Relaxed structures: P-43m Cu3TaS4(110) on R-3 SbI3(01-12)

3 cells of Cu3TaS4(110) on 2 of SbI3(01-12), with [1-10] along [2-1-10]; the film is strained by −0.4% and −3.5% in the plane and +2.0% along its normal. The learned potential PET-MAD placed the film on the substrate, for up to three pairs of terminations. DFT then relaxed up to 6 Å on each side of the interface, with the rest of the substrate held and the rest of the film rigid, and the same atoms of each slab alone.

The interface (45 Cu, 48 I, 60 S, 16 Sb and 15 Ta atoms), relaxed in r2SCAN+rVV10:
184
Lattice="7.4315 0 0 0 16.2733 0 0 0 56" pbc="T T F"
I 2.566 1.268 7.527
I 2.566 9.405 7.527
I 1.199 5.223 7.605
I 1.199 13.36 7.605
Sb 0.169 7.597 8.548
Sb 0.169 15.734 8.548
I 6.172 2.467 9.357
I 5.007 6.396 9.392
I 6.172 10.604 9.357
I 5.007 14.532 9.392
Sb 3.89 1.032 10.178
Sb 3.89 9.168 10.178
I 1.173 7.474 11.149
I 1.173 15.611 11.149
I 2.508 3.516 11.162
I 2.508 11.653 11.162
I 4.919 0.529 13.043
I 6.195 4.684 13.012
I 4.919 8.666 13.043
I 6.195 12.82 13.012
Sb 3.716 3.129 13.928
Sb 3.716 11.266 13.928
I 2.44 5.783 14.783
I 2.44 13.919 14.783
I 1.276 1.659 14.863
I 1.276 9.795 14.863
Sb 0 4.312 15.719
Sb 0 12.449 15.719
I 4.952 2.758 16.634
I 6.228 6.912 16.603
I 4.952 10.894 16.634
I 6.228 15.049 16.603
I 1.203 3.923 18.512
I 2.479 8.077 18.481
I 1.203 12.059 18.512
I 2.479 16.214 18.481
Sb 0 6.523 19.396
Sb 0 14.66 19.396
I 6.156 1.04 20.252
I 4.992 5.052 20.331
I 6.156 9.176 20.252
I 4.992 13.189 20.331
Sb 3.716 7.706 21.187
Sb 3.716 15.842 21.187
I 2.512 2.169 22.071
I 1.237 6.151 22.102
I 2.512 10.306 22.071
I 1.237 14.288 22.102
I 6.139 11.371 23.821
I 4.873 15.457 23.939
I 4.895 7.326 23.965
I 6.223 3.418 24.147
Sb 3.47 1.75 24.81
Sb 3.654 9.91 24.922
I 1.102 0.373 25.478
I 2.397 4.435 25.559
I 2.374 12.616 25.566
I 1.267 8.416 25.925
Sb 7.338 11.199 26.57
Sb 7.274 3.199 26.805
I 5.954 13.705 27.335
I 5.726 5.505 27.64
I 4.957 9.58 27.6
I 5.053 1.347 27.725
S 1.628 0.164 29.009
S 1.988 5.555 28.998
S 1.589 11.037 28.983
Cu 7.356 12.566 29.029
Cu 7.222 1.479 29.133
Cu 7.42 6.595 29.089
Ta 1.884 1.568 30.825
Ta 1.963 6.974 30.803
S 7.373 8.152 30.756
S 3.739 2.891 30.912
S 7.406 2.923 30.891
Cu 1.905 4.268 30.928
S 3.703 8.443 30.929
Cu 1.714 9.678 30.874
Ta 1.877 12.405 30.851
S 3.711 13.754 30.896
Cu 1.843 15.122 30.942
S 7.424 13.748 30.986
S 1.915 5.696 32.741
S 1.882 11.068 32.736
S 1.87 0.27 32.751
Cu 0.028 1.626 32.828
Cu 3.719 1.639 32.834
Cu 0.035 7.008 32.798
Cu 3.735 7.121 32.831
Cu 3.727 12.483 32.827
S 5.588 0.241 32.909
S 5.584 5.67 32.907
S 5.594 11.085 32.911
Cu 0.059 12.428 32.878
Ta 5.593 1.571 34.795
S 0.033 2.924 34.798
S 3.722 2.911 34.796
Cu 5.595 4.292 34.799
Ta 5.593 6.995 34.795
S 0.033 8.349 34.798
S 3.722 8.335 34.796
Cu 5.595 9.717 34.799
Ta 5.593 12.419 34.795
S 0.033 13.773 34.798
S 3.722 13.759 34.796
Cu 5.595 15.141 34.799
S 5.582 0.252 36.69
S 5.582 5.677 36.69
S 5.582 11.101 36.69
S 1.867 0.25 36.834
Cu 0.011 1.633 36.762
Cu 3.729 1.635 36.761
S 1.867 5.675 36.834
Cu 0.011 7.057 36.762
Cu 3.729 7.059 36.761
S 1.867 11.099 36.834
Cu 0.011 12.482 36.762
Cu 3.729 12.484 36.761
Ta 1.878 1.571 38.726
S 0.006 2.911 38.727
S 3.749 2.924 38.729
Cu 1.879 4.292 38.73
Ta 1.878 6.995 38.726
S 0.006 8.335 38.727
S 3.749 8.349 38.729
Cu 1.879 9.717 38.73
Ta 1.878 12.419 38.726
S 0.006 13.759 38.727
S 3.749 13.773 38.729
Cu 1.879 15.141 38.73
S 1.867 0.252 40.621
S 1.867 5.677 40.621
S 1.867 11.101 40.621
Cu 0.013 1.635 40.692
Cu 3.727 1.633 40.693
Cu 0.013 7.059 40.692
Cu 3.727 7.057 40.693
Cu 0.013 12.484 40.692
Cu 3.727 12.482 40.693
S 5.582 0.25 40.764
S 5.582 5.675 40.764
S 5.582 11.099 40.764
Ta 5.593 1.571 42.656
S 0.033 2.924 42.66
S 3.722 2.911 42.657
Cu 5.595 4.292 42.661
Ta 5.593 6.995 42.656
S 0.033 8.349 42.66
S 3.722 8.335 42.657
Cu 5.595 9.717 42.661
Ta 5.593 12.419 42.656
S 0.033 13.773 42.66
S 3.722 13.759 42.657
Cu 5.595 15.141 42.661
S 5.604 0.248 44.542
S 5.604 5.673 44.542
S 5.604 11.097 44.542
Cu 0.086 1.578 44.566
Cu 0.086 7.003 44.566
Cu 0.086 12.427 44.566
S 1.944 0.271 44.749
Cu 3.764 1.705 44.665
S 1.944 5.695 44.749
Cu 3.764 7.129 44.665
S 1.944 11.12 44.749
Cu 3.764 12.553 44.665
S 7.374 2.914 46.438
S 7.374 8.339 46.438
S 7.374 13.763 46.438
S 3.698 2.957 46.606
Cu 1.804 4.292 46.584
S 3.698 8.381 46.606
Cu 1.804 9.717 46.584
S 3.698 13.806 46.606
Cu 1.804 15.141 46.584
Ta 1.878 1.578 46.655
Ta 1.878 7.002 46.655
Ta 1.878 12.427 46.655
Cu 7.136 1.344 47.984
Cu 7.136 6.768 47.984
Cu 7.136 12.193 47.984
S 1.5 0.167 48.481
S 1.5 5.591 48.481
S 1.5 11.015 48.481

The strained slab of P-43m Cu3TaS4(110) alone (45 Cu, 60 S and 15 Ta atoms), relaxed in r2SCAN+rVV10:
120
Lattice="7.4315 0 0 0 16.2733 0 0 0 33.6" pbc="T T F"
S 1.514 0.181 7.042
S 1.51 5.606 7.042
S 1.516 11.031 7.041
Cu 7.157 1.395 7.494
Cu 7.155 6.824 7.494
Cu 7.16 12.249 7.491
Ta 1.874 1.57 8.882
S 3.705 2.937 8.901
Cu 1.806 4.285 8.941
Ta 1.873 6.994 8.882
S 3.706 8.358 8.901
Cu 1.809 9.71 8.941
Ta 1.876 12.419 8.882
S 3.707 13.785 8.902
Cu 1.809 15.134 8.942
S 7.373 2.911 9.091
S 7.374 8.339 9.091
S 7.375 13.762 9.09
S 1.941 0.254 10.793
S 1.939 5.678 10.793
S 1.941 11.103 10.793
Cu 3.759 1.685 10.852
Cu 3.758 7.107 10.853
Cu 3.759 12.532 10.853
S 5.608 0.243 10.983
Cu 0.091 1.576 10.96
S 5.608 5.668 10.983
Cu 0.091 7.002 10.96
S 5.609 11.092 10.983
Cu 0.091 12.425 10.96
Ta 5.597 1.57 12.868
S 0.037 2.924 12.871
S 3.725 2.91 12.869
Cu 5.598 4.292 12.872
Ta 5.597 6.995 12.868
S 0.037 8.348 12.871
S 3.725 8.335 12.869
Cu 5.598 9.716 12.872
Ta 5.597 12.419 12.868
S 0.037 13.773 12.871
S 3.725 13.759 12.869
Cu 5.598 15.141 12.872
S 5.586 0.252 14.763
Cu 0.015 1.632 14.835
Cu 3.732 1.635 14.834
S 5.586 5.676 14.763
Cu 0.015 7.057 14.835
Cu 3.732 7.059 14.834
S 5.586 11.101 14.763
Cu 0.015 12.481 14.835
Cu 3.732 12.484 14.834
S 1.87 0.25 14.907
S 1.87 5.674 14.907
S 1.87 11.099 14.907
Ta 1.881 1.57 16.799
S 0.01 2.91 16.8
S 3.752 2.924 16.802
Cu 1.883 4.292 16.803
Ta 1.881 6.995 16.799
S 0.01 8.335 16.8
S 3.752 8.348 16.802
Cu 1.883 9.716 16.803
Ta 1.881 12.419 16.799
S 0.01 13.759 16.8
S 3.752 13.773 16.802
Cu 1.883 15.141 16.803
S 1.87 0.252 18.694
S 1.87 5.676 18.694
S 1.87 11.101 18.694
S 5.586 0.25 18.837
Cu 0.017 1.635 18.765
Cu 3.731 1.632 18.766
S 5.586 5.674 18.837
Cu 0.017 7.059 18.765
Cu 3.731 7.057 18.766
S 5.586 11.099 18.837
Cu 0.017 12.484 18.765
Cu 3.731 12.481 18.766
Ta 5.597 1.57 20.73
S 0.037 2.924 20.733
S 3.725 2.91 20.73
Cu 5.598 4.292 20.734
Ta 5.597 6.995 20.73
S 0.037 8.348 20.733
S 3.725 8.335 20.73
Cu 5.598 9.716 20.734
Ta 5.597 12.419 20.73
S 0.037 13.773 20.733
S 3.725 13.759 20.73
Cu 5.598 15.141 20.734
S 5.607 0.248 22.615
Cu 0.09 1.578 22.639
S 5.607 5.673 22.615
Cu 0.09 7.003 22.639
S 5.607 11.097 22.615
Cu 0.09 12.427 22.639
Cu 3.767 1.704 22.738
Cu 3.767 7.129 22.738
Cu 3.767 12.553 22.738
S 1.948 0.271 22.822
S 1.948 5.695 22.822
S 1.948 11.12 22.822
S 7.378 2.914 24.511
S 7.378 8.338 24.511
S 7.378 13.763 24.511
Ta 1.882 1.578 24.729
S 3.702 2.956 24.679
Cu 1.807 4.292 24.657
Ta 1.882 7.002 24.729
S 3.702 8.381 24.679
Cu 1.807 9.716 24.657
Ta 1.882 12.427 24.729
S 3.702 13.805 24.679
Cu 1.807 15.141 24.657
Cu 7.14 1.344 26.057
Cu 7.14 6.768 26.057
Cu 7.14 12.192 26.057
S 1.504 0.167 26.554
S 1.504 5.591 26.554
S 1.504 11.015 26.554
